Relaxed structures: Im-3m Li(110) on P6/mmm HfB2(11-20)

16 cells of Li(110) on 7 of HfB2(11-20), with [1-13] along [2-201]; the film is strained by −1.0% and −2.3% in the plane and +1.0% along its normal. The learned potential PET-MAD placed the film on the substrate, for up to three pairs of terminations. DFT then relaxed up to 6 Å on each side of the interface, with the rest of the substrate held and the rest of the film rigid, and the same atoms of each slab alone.

The interface (B112Hf56Li80), relaxed in r2SCAN+rVV10:
248
Lattice="3.4754 10.8522 0 -10.4261 5.4261 0 0 0 35.84" pbc="T T F"
Hf -3.475 2.712 6.613
Hf 0 2.712 6.613
Hf -6.95 8.139 6.613
Hf -3.475 8.139 6.613
Hf 0.001 8.139 6.613
Hf -6.95 13.565 6.613
Hf -3.475 13.565 6.613
B -8.687 4.552 6.69
B -5.211 4.552 6.69
B -1.736 4.552 6.69
B -8.689 6.293 6.693
B -5.214 6.293 6.693
B -1.738 6.293 6.693
B 1.737 6.293 6.693
B -8.687 9.978 6.69
B -5.211 9.978 6.69
B -1.736 9.978 6.69
B 1.74 9.978 6.69
B -5.214 11.72 6.693
B -1.738 11.72 6.693
B 1.737 11.72 6.693
B -1.738 1.81 8.201
B -5.212 3.615 8.203
B -1.736 3.615 8.203
Hf -10.425 5.426 8.194
Hf -6.95 5.426 8.194
Hf -3.474 5.426 8.194
Hf 0.001 5.426 8.194
B -8.688 7.236 8.201
B -5.213 7.236 8.201
B -1.738 7.236 8.201
B 1.738 7.236 8.201
B -8.687 9.041 8.203
B -5.212 9.041 8.203
B -1.736 9.041 8.203
B 1.739 9.041 8.203
Hf -6.949 10.852 8.194
Hf -3.474 10.852 8.194
Hf 0.001 10.852 8.194
B -5.213 12.662 8.201
B -1.738 12.662 8.201
B -5.212 14.467 8.203
B -1.737 0.905 9.781
Hf -3.476 2.714 9.76
Hf 0 2.714 9.76
B -8.687 4.52 9.78
B -5.212 4.521 9.78
B -1.736 4.521 9.78
B -8.688 6.332 9.781
B -5.212 6.332 9.781
B -1.737 6.332 9.781
B 1.738 6.332 9.781
Hf -6.951 8.14 9.76
Hf -3.476 8.141 9.76
Hf 0 8.14 9.76
B -8.687 9.947 9.78
B -5.212 9.947 9.78
B -1.736 9.947 9.78
B 1.739 9.947 9.78
B -5.212 11.758 9.781
B -1.737 11.758 9.781
Hf -6.951 13.567 9.76
Hf -3.476 13.567 9.76
Hf 0 0 11.336
B -1.738 1.809 11.336
B -5.213 3.617 11.336
B -1.738 3.617 11.336
Hf -6.951 5.426 11.336
Hf -3.475 5.426 11.336
Hf 0 5.426 11.336
B -8.688 7.235 11.336
B -5.213 7.235 11.336
B -1.738 7.235 11.336
B 1.738 7.235 11.336
B -8.688 9.043 11.336
B -5.213 9.043 11.336
B -1.738 9.043 11.336
B 1.738 9.043 11.336
Hf -6.951 10.852 11.336
Hf -3.475 10.852 11.336
Hf 0 10.852 11.336
B -5.213 12.661 11.336
B -1.738 12.661 11.336
B -5.213 14.47 11.336
B -1.739 0.906 12.907
Hf -3.475 2.713 12.902
Hf -0.001 2.713 12.902
B -5.213 4.52 12.903
B -1.737 4.52 12.905
B -8.69 6.333 12.905
B -5.213 6.333 12.905
B -1.738 6.333 12.903
B 1.739 6.333 12.906
Hf -6.949 8.139 12.902
Hf -3.476 8.14 12.902
Hf 0.001 8.14 12.902
B -8.686 9.946 12.905
B -5.212 9.947 12.907
B -1.737 9.947 12.906
B 1.738 9.946 12.907
B -5.213 11.759 12.907
B -1.738 11.759 12.906
Hf -6.951 13.566 12.905
Hf -3.476 13.566 12.902
B -5.214 15.373 12.906
Hf -0.003 0.001 14.474
B -1.739 1.806 14.478
B -5.212 3.621 14.469
B -1.738 3.619 14.478
Hf -6.951 5.427 14.47
Hf -3.475 5.426 14.469
Hf 0.002 5.426 14.469
B -8.689 7.233 14.472
B -5.212 7.234 14.478
B -1.738 7.232 14.469
B 1.74 7.232 14.479
B -8.686 9.047 14.471
B -5.212 9.048 14.478
B -1.738 9.048 14.475
B 1.738 9.047 14.478
Hf -6.948 10.853 14.474
Hf -3.476 10.853 14.475
Hf 0.001 10.852 14.475
B -5.214 12.659 14.478
B -1.737 12.658 14.477
B -5.215 14.474 14.479
B -5.212 4.526 16.042
B -8.693 6.329 16.049
B -1.737 6.327 16.041
B -8.681 9.951 16.047
B -1.74 0.906 16.064
Hf -3.472 2.715 16.082
Hf -0.005 2.716 16.079
B -8.693 4.527 16.059
B -1.739 4.522 16.057
B -5.21 6.33 16.057
B 1.744 6.328 16.058
Hf -6.943 8.137 16.081
Hf -3.479 8.139 16.081
Hf 0.004 8.138 16.077
B -5.211 9.947 16.065
B 1.735 9.948 16.065
B -1.738 9.951 16.055
B -5.211 11.758 16.064
B -1.738 11.756 16.058
Hf -6.952 13.567 16.08
Hf -3.478 13.569 16.077
B -5.213 3.61 17.549
B -1.737 7.245 17.546
Hf -0.017 0.01 17.599
B -1.739 1.827 17.606
B -1.737 3.609 17.637
Hf -6.947 5.43 17.572
Hf -3.473 5.427 17.58
Hf -0.001 5.424 17.569
B -8.691 7.249 17.561
B -5.21 7.242 17.636
B 1.732 7.237 17.622
B -8.681 9.032 17.556
B -5.21 9.025 17.611
B -1.737 9.031 17.571
B 1.731 9.026 17.604
Hf -6.935 10.846 17.599
Hf -3.484 10.853 17.6
Hf 0.008 10.853 17.604
B -5.209 12.681 17.601
B -1.74 12.673 17.587
B -5.207 14.468 17.619
Li -6.954 13.579 18.871
Li -3.692 2.791 18.991
Li 0.226 2.796 18.984
Li -0.203 8.044 18.981
Li -7.15 8.069 18.99
Li -3.246 8.068 18.996
Li -3.301 13.685 18.971
Li -1.724 1.383 19.901
Li -1.724 4.853 19.886
Li -8.748 5.139 19.884
Li 1.777 5.824 19.869
Li -5.196 5.972 19.886
Li -5.176 9.527 19.915
Li 1.689 9.566 19.919
Li -1.745 11.036 19.887
Li -5.178 12.19 19.911
Li -4.207 4.209 22.023
Li -2.428 6.601 22.017
Li -9.408 7.198 21.963
Li -7.502 9.355 22.056
Li -2.901 13.025 22.084
Li 0.233 5.224 22.249
Li -0.005 8.514 22.171
Li -2.772 9.731 22.163
Li -0.141 11.697 22.198
Li -7.747 12.636 22.17
Li -5.484 14.362 22.195
Li -1.587 3.015 22.311
Li -6.919 5.606 22.254
Li -5.053 7.785 22.297
Li 2.572 10.535 22.316
Li -5.234 11.123 22.39
Li -1.472 1.322 24.644
Li -4.078 2.679 24.644
Li 0.7 3.357 24.644
Li -6.685 4.035 24.644
Li -1.906 4.714 24.644
Li -9.291 5.392 24.644
Li -4.513 6.07 24.644
Li 0.266 6.749 24.644
Li -7.119 7.427 24.644
Li -2.34 8.105 24.644
Li 2.438 8.783 24.644
Li -4.947 9.461 24.644
Li -0.168 10.14 24.644
Li -7.554 10.818 24.644
Li -2.775 11.496 24.644
Li -5.381 12.853 24.644
Li -1.69 3.021 27.076
Li -4.297 4.377 27.076
Li 0.482 5.056 27.076
Li -6.903 5.734 27.076
Li -2.125 6.412 27.076
Li -9.51 7.09 27.076
Li -4.731 7.769 27.076
Li 0.047 8.447 27.076
Li -7.338 9.125 27.076
Li -2.559 9.803 27.076
Li 2.219 10.482 27.076
Li -5.166 11.16 27.076
Li -0.387 11.838 27.076
Li -7.772 12.517 27.076
Li -2.994 13.195 27.076
Li -5.6 14.551 27.076
Li -1.479 1.326 29.454
Li -4.086 2.683 29.454
Li 0.693 3.361 29.454
Li -6.692 4.039 29.454
Li -1.914 4.717 29.454
Li -9.299 5.396 29.454
Li -4.52 6.074 29.454
Li 0.258 6.752 29.454
Li -7.127 7.43 29.454
Li -2.348 8.109 29.454
Li 2.431 8.787 29.454
Li -4.955 9.465 29.454
Li -0.176 10.143 29.454
Li -7.561 10.822 29.454
Li -2.782 11.5 29.454
Li -5.389 12.857 29.454

The strained slab of Im-3m Li(110) alone (Li80), relaxed in r2SCAN+rVV10:
80
Lattice="3.4754 10.8522 0 -10.4261 5.4261 0 0 0 23.04" pbc="T T F"
Li -1.444 1.352 6.713
Li -4.05 2.708 6.713
Li 0.728 3.387 6.713
Li -6.657 4.065 6.713
Li -1.878 4.743 6.713
Li -9.263 5.421 6.713
Li -4.485 6.1 6.713
Li 0.294 6.778 6.713
Li -7.091 7.456 6.713
Li -2.312 8.134 6.713
Li 2.466 8.813 6.713
Li -4.919 9.491 6.713
Li -0.14 10.169 6.713
Li -7.526 10.848 6.713
Li -2.747 11.526 6.713
Li -5.354 12.882 6.713
Li -1.654 3.047 9.089
Li -4.261 4.403 9.089
Li 0.518 5.082 9.089
Li -6.867 5.76 9.089
Li -2.089 6.438 9.089
Li -9.474 7.116 9.089
Li -4.695 7.795 9.089
Li 0.083 8.473 9.089
Li -7.302 9.151 9.089
Li -2.523 9.829 9.089
Li 2.255 10.508 9.089
Li -5.13 11.186 9.089
Li -0.351 11.864 9.089
Li -7.736 12.543 9.089
Li -2.958 13.221 9.089
Li -5.564 14.577 9.089
Li -1.435 1.347 11.517
Li -4.042 2.704 11.517
Li 0.737 3.382 11.517
Li -6.648 4.061 11.517
Li -1.869 4.739 11.517
Li -9.255 5.417 11.517
Li -4.476 6.095 11.517
Li 0.303 6.774 11.517
Li -7.083 7.452 11.517
Li -2.304 8.13 11.517
Li 2.475 8.808 11.517
Li -4.91 9.487 11.517
Li -0.132 10.165 11.517
Li -7.517 10.843 11.517
Li -2.738 11.521 11.517
Li -5.345 12.878 11.517
Li -1.654 3.046 13.949
Li -4.26 4.402 13.949
Li 0.518 5.081 13.949
Li -6.867 5.759 13.949
Li -2.088 6.437 13.949
Li -9.473 7.115 13.949
Li -4.695 7.794 13.949
Li 0.084 8.472 13.949
Li -7.301 9.15 13.949
Li -2.522 9.829 13.949
Li 2.256 10.507 13.949
Li -5.129 11.185 13.949
Li -0.35 11.863 13.949
Li -7.736 12.542 13.949
Li -2.957 13.22 13.949
Li -5.564 14.576 13.949
Li -1.442 1.351 16.327
Li -4.049 2.708 16.327
Li 0.73 3.386 16.327
Li -6.656 4.064 16.327
Li -1.877 4.742 16.327
Li -9.262 5.421 16.327
Li -4.483 6.099 16.327
Li 0.295 6.777 16.327
Li -7.09 7.455 16.327
Li -2.311 8.134 16.327
Li 2.467 8.812 16.327
Li -4.918 9.49 16.327
Li -0.139 10.168 16.327
Li -7.524 10.847 16.327
Li -2.746 11.525 16.327
Li -5.352 12.882 16.327
